Relaxed structures from a DFT study of a neutral Al atom on Si's site in clean Si(001)-2×1, with its top layer of Sb

They can include metastable forms and reference structures, such as a clean host or a free molecule. Learned potentials proposed many of the starting structures, and made any amorphous part.

A slab (AlH32Sb16Si207, net moment 1 μB), relaxed in r2SCAN+rVV10 with the first 64 atoms held:
256
Lattice="15.3748 0 0 0 15.3748 0 0 0 32.5" pbc="T T F"
H 1.133 1.922 6
H 2.711 1.922 6
H 4.977 1.922 6
H 6.554 1.922 6
H 8.82 1.922 6
H 10.398 1.922 6
H 12.664 1.922 6
H 14.242 1.922 6
H 1.133 5.766 6
H 2.711 5.766 6
H 4.977 5.766 6
H 6.554 5.766 6
H 8.82 5.766 6
H 10.398 5.766 6
H 12.664 5.766 6
H 14.242 5.766 6
H 1.133 9.609 6
H 2.711 9.609 6
H 4.977 9.609 6
H 6.554 9.609 6
H 8.82 9.609 6
H 10.398 9.609 6
H 12.664 9.609 6
H 14.242 9.609 6
H 1.133 13.453 6
H 2.711 13.453 6
H 4.977 13.453 6
H 6.554 13.453 6
H 8.82 13.453 6
H 10.398 13.453 6
H 12.664 13.453 6
H 14.242 13.453 6
Si 0 1.922 6.968
Si 3.844 1.922 6.968
Si 7.687 1.922 6.968
Si 11.531 1.922 6.968
Si 0 5.766 6.968
Si 3.844 5.766 6.968
Si 7.687 5.766 6.968
Si 11.531 5.766 6.968
Si 0 9.609 6.968
Si 3.844 9.609 6.968
Si 7.687 9.609 6.968
Si 11.531 9.609 6.968
Si 0 13.453 6.968
Si 3.844 13.453 6.968
Si 7.687 13.453 6.968
Si 11.531 13.453 6.968
Si 0 0 8.327
Si 3.844 0 8.327
Si 7.687 0 8.327
Si 11.531 0 8.327
Si 0 3.844 8.327
Si 3.844 3.844 8.327
Si 7.687 3.844 8.327
Si 11.531 3.844 8.327
Si 0 7.687 8.327
Si 3.844 7.687 8.327
Si 7.687 7.687 8.327
Si 11.531 7.687 8.327
Si 0 11.531 8.327
Si 3.844 11.531 8.327
Si 7.687 11.531 8.327
Si 11.531 11.531 8.327
Si 1.922 0 9.682
Si 5.766 0 9.687
Si 9.609 0 9.682
Si 13.453 0 9.684
Si 1.922 3.843 9.682
Si 5.765 3.844 9.688
Si 9.609 3.844 9.682
Si 13.453 3.843 9.687
Si 1.922 7.687 9.682
Si 5.766 7.687 9.687
Si 9.609 7.688 9.682
Si 13.453 7.687 9.687
Si 1.922 11.531 9.682
Si 5.766 11.531 9.688
Si 9.609 11.531 9.682
Si 13.453 11.531 9.687
Si 1.923 1.921 11.038
Si 5.766 1.921 11.048
Si 9.608 1.921 11.038
Si 13.453 1.919 11.044
Si 1.922 5.765 11.038
Si 5.766 5.766 11.048
Si 9.609 5.765 11.038
Si 13.453 5.765 11.047
Si 1.922 9.609 11.038
Si 5.766 9.609 11.048
Si 9.609 9.61 11.038
Si 13.453 9.609 11.047
Si 1.923 13.453 11.038
Si 5.766 13.454 11.048
Si 9.608 13.453 11.038
Si 13.453 13.456 11.045
Si 0.005 1.918 12.399
Si 3.839 1.921 12.403
Si 7.692 1.922 12.403
Si 11.526 1.918 12.398
Si 0.006 5.765 12.401
Si 3.838 5.766 12.403
Si 7.693 5.766 12.403
Si 11.525 5.765 12.401
Si 0.006 9.61 12.401
Si 3.838 9.609 12.403
Si 7.693 9.609 12.403
Si 11.525 9.61 12.401
Si 0.005 13.456 12.398
Si 3.839 13.453 12.403
Si 7.692 13.453 12.403
Si 11.527 13.457 12.399
Si 0.011 0 13.763
Si 3.835 0 13.764
Si 7.696 0 13.763
Si 11.521 0 13.763
Si 0.006 3.839 13.755
Si 3.835 3.844 13.761
Si 7.696 3.843 13.761
Si 11.526 3.839 13.754
Si 0.009 7.687 13.76
Si 3.835 7.687 13.762
Si 7.697 7.687 13.762
Si 11.522 7.688 13.76
Si 0.006 11.536 13.754
Si 3.835 11.531 13.761
Si 7.696 11.531 13.762
Si 11.526 11.536 13.755
Si 1.924 0 15.144
Si 5.766 0 15.106
Si 9.607 0 15.144
Si 13.453 0 15.101
Si 1.917 3.838 15.13
Si 5.765 3.848 15.105
Si 9.615 3.838 15.13
Si 13.453 3.844 15.098
Si 1.921 7.688 15.139
Si 5.766 7.687 15.102
Si 9.61 7.687 15.139
Si 13.453 7.688 15.099
Si 1.917 11.538 15.13
Si 5.766 11.527 15.105
Si 9.615 11.537 15.13
Si 13.453 11.532 15.098
Si 1.925 1.924 16.509
Si 5.766 1.925 16.456
Si 9.607 1.923 16.509
Si 13.453 1.923 16.45
Si 1.917 5.756 16.494
Si 5.766 5.769 16.459
Si 9.616 5.754 16.493
Si 13.453 5.766 16.45
Si 1.916 9.621 16.493
Si 5.765 9.606 16.459
Si 9.615 9.619 16.494
Si 13.453 9.61 16.45
Si 1.925 13.452 16.509
Si 5.766 13.45 16.456
Si 9.607 13.451 16.509
Si 13.453 13.452 16.45
Si 3.876 1.928 17.847
Si 7.656 1.927 17.846
Si 11.56 1.924 17.837
Si 15.346 1.926 17.836
Si 3.857 5.773 17.826
Si 7.676 5.771 17.825
Si 11.56 5.768 17.835
Si 15.346 5.769 17.835
Si 3.856 9.604 17.825
Si 7.675 9.602 17.827
Si 11.56 9.607 17.835
Si 15.346 9.608 17.835
Si 3.876 13.449 17.846
Si 7.656 13.447 17.847
Si 11.56 13.45 17.837
Si 15.346 13.451 17.836
Si 3.888 0.001 19.204
Si 7.643 -0.001 19.204
Si 11.571 0 19.191
Si 15.336 0.001 19.19
Si 11.573 3.846 19.194
Si 15.334 3.848 19.195
Si 3.889 3.858 19.202
Si 7.643 3.855 19.201
Si 3.85 7.69 19.176
Si 7.682 7.685 19.176
Si 11.581 7.687 19.201
Si 15.325 7.689 19.2
Si 3.888 11.52 19.201
Si 7.642 11.517 19.203
Si 11.572 11.528 19.195
Si 15.333 11.529 19.195
Si 1.92 0.002 20.471
Si 9.611 -0.001 20.471
Si 9.61 3.849 20.469
Si 1.922 3.852 20.47
Si 1.911 7.69 20.458
Si 9.621 7.686 20.458
Si 1.922 11.527 20.47
Si 9.61 11.524 20.47
Si 13.454 0.001 20.627
Si 13.453 3.846 20.636
Si 13.454 7.688 20.631
Si 13.453 11.529 20.636
Si 5.766 0.001 20.654
Si 5.766 3.853 20.654
Al 5.766 7.689 20.669
Si 5.765 11.523 20.655
Si 1.92 1.927 21.793
Si 9.613 1.925 21.793
Si 1.929 5.772 21.8
Si 9.605 5.768 21.8
Si 1.927 9.608 21.8
Si 9.602 9.604 21.8
Si 9.611 13.448 21.793
Si 1.919 13.451 21.793
Si 13.454 1.918 22.022
Si 13.454 5.771 22.028
Si 13.452 9.605 22.027
Si 13.453 13.458 22.022
Si 5.767 1.926 22.053
Si 5.769 5.707 22.139
Si 5.763 9.669 22.14
Si 5.765 13.45 22.053
Si 0.105 1.922 23.248
Si 11.428 1.919 23.249
Si 0.104 13.456 23.249
Si 11.427 13.455 23.248
Si 3.722 1.937 23.262
Si 7.811 1.935 23.262
Si 3.719 5.747 23.294
Si 7.816 5.741 23.296
Si 0.109 5.768 23.251
Si 11.425 5.765 23.251
Si 0.107 9.611 23.251
Si 3.716 9.637 23.297
Si 7.813 9.633 23.295
Si 11.423 9.608 23.251
Si 3.721 13.443 23.263
Si 7.81 13.439 23.262
Sb 0.438 0.001 24.935
Sb 3.383 0.003 24.943
Sb 8.146 0 24.942
Sb 11.091 0 24.936
Sb 0.392 3.84 24.94
Sb 11.145 3.838 24.94
Sb 0.428 7.689 24.94
Sb 11.102 7.687 24.941
Sb 0.388 11.538 24.941
Sb 11.143 11.536 24.939
Sb 3.33 3.827 24.983
Sb 8.206 3.824 24.985
Sb 3.373 7.69 24.966
Sb 8.156 7.687 24.965
Sb 3.327 11.554 24.986
Sb 8.205 11.55 24.985

A slab (AlH32Sb16Si207, net moment 1 μB), relaxed in r2SCAN+rVV10 with the first 64 atoms held:
256
Lattice="15.3748 0 0 0 15.3748 0 0 0 32.5" pbc="T T F"
H 1.133 1.922 6
H 2.711 1.922 6
H 4.977 1.922 6
H 6.554 1.922 6
H 8.82 1.922 6
H 10.398 1.922 6
H 12.664 1.922 6
H 14.242 1.922 6
H 1.133 5.766 6
H 2.711 5.766 6
H 4.977 5.766 6
H 6.554 5.766 6
H 8.82 5.766 6
H 10.398 5.766 6
H 12.664 5.766 6
H 14.242 5.766 6
H 1.133 9.609 6
H 2.711 9.609 6
H 4.977 9.609 6
H 6.554 9.609 6
H 8.82 9.609 6
H 10.398 9.609 6
H 12.664 9.609 6
H 14.242 9.609 6
H 1.133 13.453 6
H 2.711 13.453 6
H 4.977 13.453 6
H 6.554 13.453 6
H 8.82 13.453 6
H 10.398 13.453 6
H 12.664 13.453 6
H 14.242 13.453 6
Si 0 1.922 6.968
Si 3.844 1.922 6.968
Si 7.687 1.922 6.968
Si 11.531 1.922 6.968
Si 0 5.766 6.968
Si 3.844 5.766 6.968
Si 7.687 5.766 6.968
Si 11.531 5.766 6.968
Si 0 9.609 6.968
Si 3.844 9.609 6.968
Si 7.687 9.609 6.968
Si 11.531 9.609 6.968
Si 0 13.453 6.968
Si 3.844 13.453 6.968
Si 7.687 13.453 6.968
Si 11.531 13.453 6.968
Si 0 0 8.327
Si 3.844 0 8.327
Si 7.687 0 8.327
Si 11.531 0 8.327
Si 0 3.844 8.327
Si 3.844 3.844 8.327
Si 7.687 3.844 8.327
Si 11.531 3.844 8.327
Si 0 7.687 8.327
Si 3.844 7.687 8.327
Si 7.687 7.687 8.327
Si 11.531 7.687 8.327
Si 0 11.531 8.327
Si 3.844 11.531 8.327
Si 7.687 11.531 8.327
Si 11.531 11.531 8.327
Si 1.921 0 9.679
Si 5.766 0 9.687
Si 9.609 0 9.681
Si 13.453 0 9.687
Si 1.922 3.845 9.682
Si 5.765 3.844 9.688
Si 9.609 3.844 9.682
Si 13.453 3.844 9.688
Si 1.922 7.688 9.681
Si 5.765 7.687 9.688
Si 9.609 7.688 9.682
Si 13.453 7.688 9.688
Si 1.922 11.53 9.682
Si 5.766 11.531 9.688
Si 9.609 11.531 9.682
Si 13.453 11.531 9.688
Si 1.922 1.92 11.034
Si 5.767 1.922 11.048
Si 9.61 1.922 11.037
Si 13.452 1.922 11.048
Si 1.922 5.767 11.038
Si 5.767 5.766 11.049
Si 9.61 5.766 11.039
Si 13.452 5.766 11.049
Si 1.922 9.608 11.038
Si 5.767 9.609 11.049
Si 9.609 9.609 11.039
Si 13.452 9.61 11.049
Si 1.922 13.454 11.034
Si 5.767 13.453 11.048
Si 9.61 13.453 11.037
Si 13.452 13.453 11.048
Si 0.007 1.92 12.399
Si 3.836 1.92 12.397
Si 7.696 1.923 12.403
Si 11.524 1.923 12.403
Si 0.005 5.766 12.403
Si 3.838 5.767 12.402
Si 7.694 5.767 12.404
Si 11.524 5.767 12.404
Si 0.006 9.609 12.403
Si 3.838 9.609 12.402
Si 7.695 9.609 12.404
Si 11.525 9.609 12.404
Si 0.007 13.455 12.398
Si 3.837 13.455 12.398
Si 7.696 13.452 12.403
Si 11.524 13.452 12.403
Si 0.011 0 13.759
Si 3.835 0 13.759
Si 7.699 0 13.761
Si 11.521 0 13.761
Si 0.014 3.841 13.757
Si 3.831 3.84 13.754
Si 7.7 3.844 13.763
Si 11.52 3.845 13.763
Si 0.009 7.688 13.764
Si 3.836 7.688 13.763
Si 7.699 7.688 13.765
Si 11.52 7.688 13.765
Si 0.013 11.534 13.757
Si 3.831 11.535 13.756
Si 7.7 11.53 13.763
Si 11.52 11.531 13.763
Si 1.923 0.001 15.138
Si 5.767 0.001 15.098
Si 9.611 0 15.142
Si 13.454 0 15.098
Si 1.922 3.843 15.139
Si 5.761 3.838 15.091
Si 13.456 3.839 15.094
Si 9.61 3.85 15.148
Si 1.922 7.688 15.143
Si 5.768 7.688 15.104
Si 9.61 7.688 15.147
Si 13.45 7.688 15.106
Si 1.923 11.533 15.139
Si 5.763 11.537 15.093
Si 9.61 11.526 15.148
Si 13.456 11.536 15.094
Si 5.767 1.921 16.448
Si 13.457 1.921 16.448
Si 5.76 5.755 16.441
Si 13.46 5.757 16.445
Si 5.762 9.62 16.443
Si 13.459 9.618 16.446
Si 5.767 13.454 16.448
Si 13.456 13.454 16.449
Si 1.924 1.921 16.506
Si 9.611 1.923 16.509
Si 1.923 5.764 16.507
Si 9.61 5.771 16.521
Si 1.923 9.613 16.507
Si 9.61 9.604 16.522
Si 1.924 13.455 16.507
Si 9.611 13.452 16.51
Si 3.876 1.922 17.836
Si 7.657 1.923 17.837
Si 11.565 1.922 17.837
Si 15.347 1.922 17.836
Si 3.875 5.767 17.837
Si 7.643 5.767 17.835
Si 11.572 5.768 17.841
Si 15.346 5.767 17.838
Si 3.875 9.611 17.837
Si 7.646 9.608 17.839
Si 11.572 9.608 17.843
Si 15.347 9.611 17.838
Si 3.876 13.455 17.836
Si 7.658 13.453 17.838
Si 11.565 13.453 17.838
Si 15.347 13.455 17.837
Si 3.889 0.002 19.196
Si 7.645 0.001 19.195
Si 11.579 0 19.196
Si 15.335 0.001 19.196
Si 3.889 3.844 19.194
Si 7.645 3.844 19.196
Si 11.58 3.842 19.197
Si 15.336 3.843 19.195
Si 3.873 7.689 19.197
Si 7.572 7.685 19.178
Si 11.655 7.686 19.184
Si 15.351 7.689 19.198
Si 3.889 11.534 19.195
Si 7.646 11.531 19.198
Si 11.578 11.533 19.199
Si 15.336 11.534 19.196
Si 1.925 0.001 20.467
Si 9.612 0.002 20.464
Si 1.925 3.845 20.465
Si 9.612 3.81 20.468
Si 1.925 7.689 20.466
Al 9.605 7.695 20.465
Si 1.925 11.533 20.466
Si 9.612 11.57 20.472
Si 5.768 0.002 20.641
Si 13.457 0.001 20.643
Si 5.766 3.845 20.638
Si 13.459 3.844 20.64
Si 5.735 7.691 20.635
Si 13.49 7.69 20.642
Si 5.767 11.535 20.64
Si 13.459 11.534 20.641
Si 1.925 1.924 21.792
Si 9.614 1.904 21.794
Si 9.621 5.692 21.808
Si 1.927 5.767 21.791
Si 1.928 9.611 21.792
Si 9.622 9.685 21.811
Si 1.925 13.454 21.792
Si 9.612 13.476 21.797
Si 5.768 1.924 22.034
Si 13.459 1.924 22.036
Si 5.768 5.767 22.03
Si 13.462 5.764 22.035
Si 5.771 9.614 22.033
Si 13.46 9.615 22.037
Si 5.768 13.456 22.036
Si 13.457 13.455 22.037
Si 0.118 1.924 23.255
Si 3.734 1.923 23.254
Si 7.802 1.927 23.255
Si 11.425 1.927 23.256
Si 11.43 5.75 23.259
Si 0.12 5.764 23.254
Si 3.736 5.765 23.252
Si 7.802 5.752 23.251
Si 0.12 9.615 23.254
Si 3.737 9.614 23.252
Si 7.805 9.638 23.257
Si 11.428 9.641 23.264
Si 0.118 13.455 23.256
Si 3.734 13.455 23.255
Si 7.802 13.458 23.259
Si 11.423 13.457 23.259
Sb 0.452 0.002 24.939
Sb 3.4 0.002 24.938
Sb 8.135 0.007 24.943
Sb 11.09 0.006 24.943
Sb 0.455 3.845 24.94
Sb 3.402 3.845 24.938
Sb 0.455 7.689 24.934
Sb 3.403 7.689 24.933
Sb 8.143 7.692 24.912
Sb 11.087 7.693 24.918
Sb 0.454 11.534 24.94
Sb 3.401 11.534 24.939
Sb 8.134 3.834 24.953
Sb 11.092 3.831 24.959
Sb 8.135 11.553 24.962
Sb 11.093 11.556 24.968

A slab (AlH32Sb16Si207, net moment 1 μB), relaxed in r2SCAN+rVV10 with the first 64 atoms held:
256
Lattice="15.3748 0 0 0 15.3748 0 0 0 32.5" pbc="T T F"
H 1.133 1.922 6
H 2.711 1.922 6
H 4.977 1.922 6
H 6.554 1.922 6
H 8.82 1.922 6
H 10.398 1.922 6
H 12.664 1.922 6
H 14.242 1.922 6
H 1.133 5.766 6
H 2.711 5.766 6
H 4.977 5.766 6
H 6.554 5.766 6
H 8.82 5.766 6
H 10.398 5.766 6
H 12.664 5.766 6
H 14.242 5.766 6
H 1.133 9.609 6
H 2.711 9.609 6
H 4.977 9.609 6
H 6.554 9.609 6
H 8.82 9.609 6
H 10.398 9.609 6
H 12.664 9.609 6
H 14.242 9.609 6
H 1.133 13.453 6
H 2.711 13.453 6
H 4.977 13.453 6
H 6.554 13.453 6
H 8.82 13.453 6
H 10.398 13.453 6
H 12.664 13.453 6
H 14.242 13.453 6
Si 0 1.922 6.968
Si 3.844 1.922 6.968
Si 7.687 1.922 6.968
Si 11.531 1.922 6.968
Si 0 5.766 6.968
Si 3.844 5.766 6.968
Si 7.687 5.766 6.968
Si 11.531 5.766 6.968
Si 0 9.609 6.968
Si 3.844 9.609 6.968
Si 7.687 9.609 6.968
Si 11.531 9.609 6.968
Si 0 13.453 6.968
Si 3.844 13.453 6.968
Si 7.687 13.453 6.968
Si 11.531 13.453 6.968
Si 0 0 8.327
Si 3.844 0 8.327
Si 7.687 0 8.327
Si 11.531 0 8.327
Si 0 3.844 8.327
Si 3.844 3.844 8.327
Si 7.687 3.844 8.327
Si 11.531 3.844 8.327
Si 0 7.687 8.327
Si 3.844 7.687 8.327
Si 7.687 7.687 8.327
Si 11.531 7.687 8.327
Si 0 11.531 8.327
Si 3.844 11.531 8.327
Si 7.687 11.531 8.327
Si 11.531 11.531 8.327
Si 5.765 -0.001 9.688
Si 9.608 0 9.683
Si 1.923 3.843 9.683
Si 5.765 3.843 9.689
Si 9.609 3.843 9.683
Si 13.454 3.843 9.688
Si 1.923 7.687 9.683
Si 5.765 7.686 9.689
Si 9.609 7.686 9.683
Si 13.454 7.687 9.688
Si 1.921 11.533 9.68
Si 5.766 11.53 9.688
Si 9.609 11.531 9.682
Si 13.455 11.534 9.685
Si 1.921 15.373 9.681
Si 13.454 15.371 9.685
Si 1.918 1.919 11.036
Si 5.765 1.921 11.049
Si 9.607 1.921 11.039
Si 13.456 1.917 11.042
Si 1.922 5.765 11.041
Si 9.608 5.765 11.04
Si 13.452 5.765 11.049
Si 1.916 9.612 11.034
Si 5.765 9.609 11.049
Si 9.606 9.609 11.038
Si 13.455 9.613 11.042
Si 1.918 13.453 11.039
Si 5.763 13.453 11.05
Si 9.605 13.453 11.039
Si 13.449 13.453 11.049
Si 5.766 5.765 11.051
Si 0.005 1.918 12.403
Si 3.834 1.915 12.398
Si 7.692 1.924 12.407
Si 11.531 1.913 12.392
Si 0.006 5.763 12.406
Si 3.841 5.764 12.408
Si 7.693 5.764 12.407
Si 11.526 5.764 12.404
Si 0.005 9.609 12.402
Si 3.832 9.615 12.396
Si 7.692 9.604 12.406
Si 11.531 9.615 12.392
Si 0.002 13.451 12.403
Si 3.834 13.453 12.403
Si 7.69 13.452 12.405
Si 11.52 13.451 12.404
Si 11.525 3.829 13.748
Si 11.524 7.699 13.747
Si 3.828 -0.001 13.763
Si 7.691 0.001 13.764
Si 11.514 -0.001 13.762
Si 0.007 3.84 13.763
Si 3.825 3.834 13.758
Si 7.697 3.845 13.77
Si 0.005 7.688 13.762
Si 3.822 7.697 13.754
Si 7.696 7.684 13.769
Si 0.002 11.53 13.763
Si 3.827 11.532 13.762
Si 7.69 11.529 13.763
Si 11.514 11.529 13.761
Si 0.003 15.373 13.763
Si 5.759 0 15.104
Si 9.602 0.001 15.144
Si 1.919 3.84 15.145
Si 5.758 3.839 15.101
Si 9.627 3.842 15.131
Si 13.45 3.84 15.1
Si 1.919 7.684 15.145
Si 5.755 7.689 15.097
Si 9.627 7.684 15.13
Si 13.449 7.684 15.1
Si 1.914 11.529 15.142
Si 5.758 11.529 15.103
Si 9.602 11.525 15.144
Si 13.445 11.527 15.101
Si 1.915 15.372 15.142
Si 13.445 15.371 15.101
Si 5.689 5.768 16.419
Si 1.913 1.918 16.512
Si 5.758 1.92 16.459
Si 9.594 1.925 16.51
Si 13.442 1.919 16.452
Si 1.901 5.762 16.514
Si 9.648 5.765 16.473
Si 13.459 5.762 16.452
Si 1.911 9.608 16.51
Si 5.755 9.609 16.455
Si 9.594 9.601 16.508
Si 13.441 9.606 16.451
Si 13.442 13.45 16.451
Si 1.912 13.45 16.51
Si 5.755 13.452 16.452
Si 9.598 13.451 16.507
Si 3.864 1.918 17.842
Si 11.548 1.917 17.837
Si 15.334 1.917 17.839
Si 3.849 5.761 17.838
Si 11.57 5.759 17.82
Si 15.337 5.761 17.842
Si 3.863 9.605 17.841
Si 11.547 9.603 17.836
Si 15.332 9.605 17.839
Si 3.864 13.449 17.841
Si 7.646 13.449 17.841
Si 11.549 13.448 17.838
Si 15.333 13.448 17.839
Si 7.648 1.897 17.857
Al 7.663 5.757 17.85
Si 7.646 9.626 17.852
Si 3.873 3.839 19.203
Si 7.605 3.782 19.235
Si 11.549 3.842 19.191
Si 15.315 3.838 19.2
Si 3.87 7.685 19.202
Si 7.602 7.746 19.231
Si 11.549 7.678 19.189
Si 15.314 7.684 19.199
Si 3.871 11.528 19.2
Si 7.627 11.543 19.199
Si 11.558 11.525 19.195
Si 15.318 11.526 19.198
Si 3.873 15.371 19.201
Si 7.628 15.355 19.2
Si 11.559 15.37 19.195
Si 15.318 15.37 19.198
Si 1.906 3.836 20.47
Si 9.588 3.819 20.472
Si 1.904 7.685 20.47
Si 9.586 7.69 20.466
Si 1.906 11.526 20.47
Si 9.594 11.523 20.468
Si 1.907 15.369 20.471
Si 9.595 15.366 20.47
Si 13.43 3.836 20.636
Si 13.429 7.682 20.635
Si 5.748 11.526 20.648
Si 13.436 11.525 20.639
Si 5.749 15.368 20.649
Si 13.437 15.369 20.639
Si 5.742 3.813 20.665
Si 5.74 7.703 20.662
Si 1.905 1.915 21.8
Si 9.603 1.907 21.806
Si 1.902 5.76 21.793
Si 9.58 5.757 21.779
Si 1.903 9.606 21.799
Si 9.598 9.606 21.801
Si 1.903 13.447 21.798
Si 9.594 13.445 21.796
Si 13.433 1.916 22.034
Si 5.744 5.759 22.034
Si 13.429 5.759 22.028
Si 13.433 9.602 22.032
Si 5.742 13.447 22.046
Si 13.434 13.446 22.031
Si 5.732 1.904 22.064
Si 5.73 9.615 22.061
Si 0.089 5.76 23.25
Si 11.392 5.756 23.242
Si 0.091 1.915 23.254
Si 3.701 1.902 23.279
Si 7.783 1.909 23.258
Si 11.409 1.904 23.268
Si 3.711 5.758 23.257
Si 7.779 5.756 23.252
Si 0.09 9.604 23.254
Si 3.7 9.613 23.277
Si 7.781 9.601 23.255
Si 11.406 9.607 23.262
Si 0.089 13.447 23.253
Si 3.705 13.445 23.268
Si 7.784 13.444 23.257
Si 11.404 13.444 23.258
Sb 0.418 3.839 24.936
Sb 3.366 3.84 24.945
Sb 8.119 3.836 24.939
Sb 11.067 3.839 24.934
Sb 0.418 7.68 24.936
Sb 3.366 7.678 24.945
Sb 8.12 7.678 24.938
Sb 11.068 7.675 24.932
Sb 0.404 11.527 24.941
Sb 8.123 11.523 24.942
Sb 11.074 11.527 24.948
Sb 0.404 15.367 24.941
Sb 8.124 15.364 24.945
Sb 3.351 11.531 24.959
Sb 3.35 15.36 24.961
Sb 11.075 15.357 24.952
